Relaxed surfaces of Sc4SnSe3 (I4/mmm)

Miller indices refer to the conventional cell with roughly a = 5.5 Å, c = 11.0 Å. A slab's termination, or an adsorbate's site, needn't be the most stable one. Unless it was free, the lattice is the bulk crystal's, which may come from another functional.

A (001) slab (12 Sc, 9 Se and 3 Sn atoms), relaxed in PBEsol with the first 8 atoms held:
24
Lattice="5.5153 0 0 0 5.5153 0 0 0 28.7168" pbc="T T F"
Se 0 0 12.954
Sc 2.758 0 12.954
Sc 0 2.758 12.954
Sn 2.758 2.758 12.954
Sc 0 0 15.651
Se 2.758 0 15.707
Se 0 2.758 15.707
Sc 2.758 2.758 15.762
Sn 0 0 7.122
Se 2.758 2.758 7.439
Sc 2.758 0 7.651
Sc 0 2.758 7.651
Sc 2.758 2.758 10.126
Sc 0 0 10.163
Se 2.758 0 10.262
Se 0 2.758 10.262
Sn 0 0 18.418
Se 2.758 2.758 18.409
Sc 2.758 0 18.526
Sc 0 2.758 18.526
Sc 2.758 2.758 20.975
Sc 0 0 21.126
Se 2.758 0 21.378
Se 0 2.758 21.378

A (301) slab (48 Sc, 36 Se and 12 Sn atoms), relaxed in PBEsol:
96
Lattice="5.5153 0 0 0 33.4836 0 0 0 25.7799" pbc="T T F"
Se 2.758 0.662 7.326
Sc 0 0.885 7.619
Se 0 3.404 7.84
Se 2.758 20.071 7.816
Sn 2.758 6.075 7.877
Sn 0 22.886 7.899
Sc 2.758 3.237 8.115
Sc 0 20.158 8.103
Sc 0 6.008 8.541
Sc 2.758 22.704 8.53
Se 0 8.72 8.786
Se 2.758 25.453 8.788
Sc 2.758 8.63 9.087
Sc 0 25.431 9.118
Se 2.758 11.341 9.217
Se 0 28.097 9.197
Sc 0 11.294 9.518
Sc 2.758 28.044 9.524
Se 0 13.966 9.734
Sn 2.758 16.709 9.735
Se 2.758 30.726 9.727
Sc 2.758 13.917 10.042
Sc 2.758 33.479 10.047
Sc 0 30.59 10.102
Sn 0 33.417 10.175
Sc 0 16.603 10.386
Sc 2.758 19.451 10.46
Sc 0 2.79 10.557
Se 0 19.439 10.595
Se 2.758 2.737 10.655
Sc 2.758 5.504 10.828
Sc 0 22.256 10.834
Se 0 5.444 11.089
Se 2.758 22.166 11.081
Sc 0 8.097 11.496
Sc 2.758 24.85 11.493
Se 2.758 8.143 11.626
Se 0 24.884 11.637
Sc 2.758 10.878 12.032
Sc 0 27.602 12.023
Sn 0 10.83 12.186
Sn 2.758 27.586 12.192
Sc 0 13.637 12.486
Sc 2.758 30.385 12.514
Se 2.758 13.566 12.596
Sc 2.758 16.304 12.749
Se 0 30.306 12.66
Se 2.758 33.045 12.782
Se 0 16.272 12.998
Sc 0 33.013 13.031
Se 2.758 19.011 13.12
Se 0 2.267 13.184
Sc 2.758 2.196 13.294
Sc 0 18.932 13.266
Sn 2.758 5.004 13.594
Sn 0 21.731 13.588
Sc 0 4.956 13.748
Sc 2.758 21.715 13.757
Se 2.758 24.433 14.143
Se 0 7.69 14.154
Sc 2.758 7.736 14.284
Sc 0 24.467 14.287
Se 2.758 10.389 14.691
Se 0 27.151 14.699
Sc 2.758 27.061 14.946
Sc 0 10.33 14.952
Se 0 13.097 15.125
Sc 2.758 13.043 15.223
Se 2.758 29.878 15.184
Sc 0 29.866 15.32
Sc 2.758 32.714 15.394
Sn 2.758 15.9 15.605
Sc 0 1.916 15.738
Sc 0 15.838 15.732
Sc 2.758 18.727 15.678
Se 2.758 1.867 16.046
Sn 0 32.608 16.045
Se 0 18.591 16.053
Sc 2.758 4.539 16.262
Sc 0 21.273 16.256
Se 0 4.492 16.563
Se 2.758 21.219 16.583
Sc 0 7.204 16.693
Sc 2.758 23.886 16.662
Se 2.758 7.113 16.994
Se 0 23.864 16.992
Sc 2.758 9.825 17.239
Sc 0 26.613 17.25
Sc 0 12.596 17.665
Sc 2.758 29.159 17.676
Sn 0 9.759 17.903
Se 2.758 12.429 17.94
Sn 2.758 26.431 17.881
Se 0 29.246 17.964
Sc 2.758 14.948 18.161
Se 0 15.171 18.454

A (301) slab (24 Sc, 18 Se and 6 Sn atoms), relaxed in PBEsol with the first 20 atoms held:
48
Lattice="5.5153 0 0 -2.7576 16.7418 0 0 0 25.3358" pbc="T T F"
Se 2.758 2.715 10.623
Sc 0 2.77 10.633
Se 0 5.429 11.077
Sc 2.758 5.429 11.077
Sc 0 8.089 11.521
Se 2.758 8.144 11.53
Sn 0 10.858 11.983
Sc 2.758 10.858 11.983
Sc 0 13.628 12.446
Se 2.758 13.573 12.437
Se 0 16.288 12.89
Sc 2.758 16.288 12.89
Sc 2.758 2.205 13.334
Se 0 2.26 13.343
Sc 0 4.975 13.797
Sn 2.758 4.975 13.797
Se 0 7.69 14.25
Sc 2.758 7.745 14.259
Sc 0 10.404 14.703
Se 2.758 10.404 14.703
Se 2.758 0.653 7.31
Sc 0 0.885 7.566
Se 0 3.387 7.884
Sn 2.758 6.022 7.995
Sc 2.758 3.214 8.105
Sc 0 5.993 8.547
Se 0 8.684 8.767
Sc 2.758 8.639 9.02
Se 2.758 11.331 9.087
Sc 0 11.315 9.341
Se 0 13.997 9.615
Sc 2.758 13.863 9.91
Sc 0 16.713 10.091
Sn 2.758 16.69 10.105
Se 0 13.145 15.077
Sc 2.758 13.12 15.15
Sc 0 15.947 15.451
Sc 0 1.886 15.87
Sn 2.758 15.828 15.984
Se 2.758 1.846 16.113
Sc 2.758 4.531 16.441
Se 0 4.47 16.677
Sc 0 7.157 16.749
Se 2.758 7.168 17.018
Sc 2.758 9.924 17.24
Sc 0 12.495 17.571
Sn 0 9.774 17.748
Se 2.758 12.568 17.847
